Relaxed structures: P3121 BaZnO2(01-12) on I-42d CuAlTe2(001)

1 cell of BaZnO2(01-12) on 2 of CuAlTe2(001), with [2-1-10] along [100]; the film is strained by +2.6% and −1.1% in the plane and −0.8% along its normal. The learned potential PET-MAD placed the film on the substrate, for up to three pairs of terminations. DFT then relaxed up to 6 Å on each side of the interface, with the rest of the substrate held and the rest of the film rigid, and the same atoms of each slab alone.

The interface (14 Al, 21 Ba, 14 Cu, 42 O, 28 Te and 21 Zn atoms), relaxed in r2SCAN+rVV10:
140
Lattice="6.0173 0 0 0 12.0345 0 0 0 56" pbc="T T F"
Te 4.414 4.869 7.603
Te 4.414 10.886 7.603
Cu 3.63 3.642 9.601
Cu 3.63 9.66 9.601
Al 5.474 5.573 9.696
Al 5.474 11.591 9.696
Te 1.518 4.511 10.922
Te 1.518 10.528 10.922
Te 4.419 1.603 10.964
Te 4.419 7.62 10.964
Cu 2.993 6.016 12.421
Cu 2.993 12.033 12.421
Al 0.026 3.001 12.469
Al 0.026 9.018 12.469
Te 1.504 1.451 13.951
Te 4.513 4.566 13.951
Te 1.504 7.468 13.951
Te 4.513 10.584 13.951
Cu 0 0 15.446
Al 3.009 3.009 15.446
Cu 0 6.017 15.446
Al 3.009 9.026 15.446
Te 4.566 1.504 16.941
Te 1.451 4.513 16.941
Te 4.566 7.522 16.941
Te 1.451 10.53 16.941
Al 3.009 0 18.436
Cu 0 3.009 18.436
Al 3.009 6.017 18.436
Cu 0 9.026 18.436
Te 1.504 1.558 19.931
Te 4.513 4.459 19.931
Te 1.504 7.575 19.931
Te 4.513 10.477 19.931
Al 0 0 21.426
Cu 3.009 3.009 21.426
Al 0 6.017 21.426
Cu 3.009 9.026 21.426
Te 4.459 1.504 22.921
Te 1.558 4.513 22.921
Te 4.459 7.522 22.921
Te 1.558 10.53 22.921
Al 0.093 8.888 24.344
Cu 2.95 0.008 24.459
Al 5.971 3.127 24.496
Cu 2.979 6.015 24.469
Te 4.728 10.613 25.691
Te 1.763 1.795 25.87
Te 4.533 4.734 26.067
Te 1.421 7.388 26.063
Cu 0.813 11.659 26.561
Al 2.571 9.617 26.655
Al 3.306 3.1 27.817
Cu 5.721 6.209 27.877
Te 2.119 11.111 28.597
Te 1.293 4.317 28.917
O 4.279 2.556 29.099
O 5.128 6.966 29.514
Zn 5.988 2.53 30.238
Ba 3.573 8.828 30.709
Ba 3.926 5.146 30.804
Zn 0.35 7.448 30.891
Zn 0.796 11.017 30.929
O 0.217 0.776 31.007
Ba 3.481 1.022 31.04
O 5.96 9.394 31.122
O 1.999 6.996 31.757
O 5.263 3.251 31.981
O 2.404 10.815 32.193
O 5.013 7.084 32.575
Zn 3.278 6.815 33.346
O 3.109 1.456 33.544
Ba 0.531 5.157 33.541
Ba 0.486 1.126 33.596
Zn 4.021 3.158 33.563
Ba 0.579 9.093 33.596
O 3.122 4.833 33.668
Zn 3.243 11.465 33.812
O 5.003 11.109 34.513
O 2.365 7.519 34.864
O 5.345 2.92 35.063
O 2.012 11.367 35.404
Zn 0.256 10.969 36.098
O 0.105 5.629 36.224
Ba 3.609 1.291 36.34
Ba 3.502 5.278 36.302
Zn 1.008 7.31 36.339
Ba 3.503 9.341 36.37
O 0.104 8.99 36.453
Zn 0.258 3.653 36.577
O 2.011 3.246 37.269
O 5.346 11.701 37.611
O 2.337 7.111 37.839
O 5.021 3.524 38.179
Zn 3.265 3.126 38.874
O 3.114 9.821 38.999
Ba 0.494 1.498 39.146
Ba 0.6 5.482 39.115
Ba 0.493 9.47 39.078
Zn 4.016 11.502 39.114
O 3.113 1.148 39.228
Zn 3.267 7.845 39.352
O 5.02 7.438 40.045
O 2.337 3.858 40.386
O 5.345 11.303 40.614
O 2.012 7.716 40.955
Zn 0.256 7.318 41.649
O 0.105 1.978 41.775
Ba 3.502 1.627 41.853
Zn 1.008 3.659 41.89
Ba 3.503 5.69 41.922
Ba 3.609 9.674 41.891
O 0.104 5.339 42.004
Zn 0.258 0.002 42.128
O 2.011 11.63 42.82
O 5.346 8.05 43.162
O 2.325 3.464 43.361
O 5.022 11.887 43.694
Zn 3.291 11.532 44.445
Ba 0.545 9.851 44.503
O 3.11 6.151 44.557
Ba 0.616 1.878 44.65
Ba 0.457 5.721 44.666
Zn 4.014 7.813 44.684
O 3.176 9.537 44.721
Zn 3.257 4.17 44.887
O 4.996 3.667 45.422
O 2.519 0.151 46.081
O 5.264 7.649 46.282
O 1.95 4.01 46.456
O 0.226 10.244 47.13
Zn 0.84 11.971 47.122
O 0.12 1.589 47.333
Zn 0.295 3.625 47.319
Zn 0.638 8.309 47.338
Ba 3.621 9.932 47.281
Ba 3.556 5.954 47.533
Ba 3.62 2.199 47.594
O 2.26 8.039 48.042
O 4.942 4.142 48.422

The strained slab of P3121 BaZnO2(01-12) alone (21 Ba, 42 O and 21 Zn atoms), relaxed in r2SCAN+rVV10:
84
Lattice="6.0173 0 0 0 12.0345 0 0 0 32" pbc="T T F"
O 4.972 6.828 6.693
O 2.289 2.935 7.071
Ba 3.571 5.036 7.605
Ba 3.661 8.785 7.563
Ba 3.638 1.044 7.842
Zn 0.658 2.684 7.774
Zn 0.34 7.345 7.781
O 0.164 9.383 7.773
O 0.248 0.748 7.989
Zn 0.851 11.05 7.976
O 1.989 6.972 8.655
O 5.287 3.336 8.841
O 2.525 10.839 9.029
O 5.019 7.315 9.679
Zn 3.285 6.814 10.241
O 3.186 1.445 10.39
Zn 4.031 3.166 10.443
Ba 0.474 5.26 10.455
Ba 0.638 9.107 10.47
Ba 0.556 1.12 10.612
O 3.126 4.833 10.567
Zn 3.306 11.483 10.675
O 5.043 11.118 11.408
O 2.337 7.517 11.754
O 5.359 2.927 11.955
O 2.026 11.374 12.296
Zn 0.27 10.976 12.99
O 0.119 5.637 13.116
Ba 3.622 1.298 13.231
Ba 3.515 5.285 13.194
Zn 1.021 7.317 13.23
O 0.117 8.998 13.345
Ba 3.516 9.348 13.262
Zn 0.272 3.66 13.468
O 2.025 3.254 14.161
O 5.359 11.709 14.503
O 2.35 7.119 14.731
O 5.034 3.531 15.071
Zn 3.278 3.134 15.765
O 3.127 9.829 15.891
Ba 0.508 1.505 16.038
Ba 0.614 5.49 16.007
Ba 0.506 9.477 15.969
Zn 4.03 11.509 16.006
O 3.126 1.155 16.12
Zn 3.28 7.852 16.244
O 5.033 7.445 16.937
O 2.351 3.866 17.278
O 5.359 11.31 17.506
O 2.026 7.723 17.847
Zn 0.27 7.325 18.541
Ba 3.515 1.634 18.745
O 0.119 1.986 18.667
Zn 1.021 3.666 18.782
Ba 3.516 5.697 18.813
Ba 3.622 9.682 18.783
O 0.117 5.347 18.896
Zn 0.272 0.009 19.02
O 2.025 11.637 19.712
O 5.359 8.058 20.054
O 2.339 3.471 20.253
O 5.035 11.894 20.586
Zn 3.304 11.539 21.337
O 3.123 6.158 21.448
Ba 0.559 9.858 21.395
Ba 0.629 1.886 21.542
Ba 0.47 5.728 21.558
Zn 4.028 7.82 21.575
O 3.19 9.545 21.613
Zn 3.27 4.178 21.779
O 5.01 3.674 22.314
O 2.532 0.158 22.973
O 5.278 7.656 23.174
O 1.963 4.017 23.348
O 0.239 10.252 24.022
Zn 0.853 11.978 24.014
O 0.134 1.597 24.225
Zn 0.309 3.632 24.211
Zn 0.651 8.317 24.23
Ba 3.635 9.94 24.173
Ba 3.57 5.961 24.425
Ba 3.633 2.207 24.486
O 2.273 8.046 24.934
O 4.956 4.149 25.313
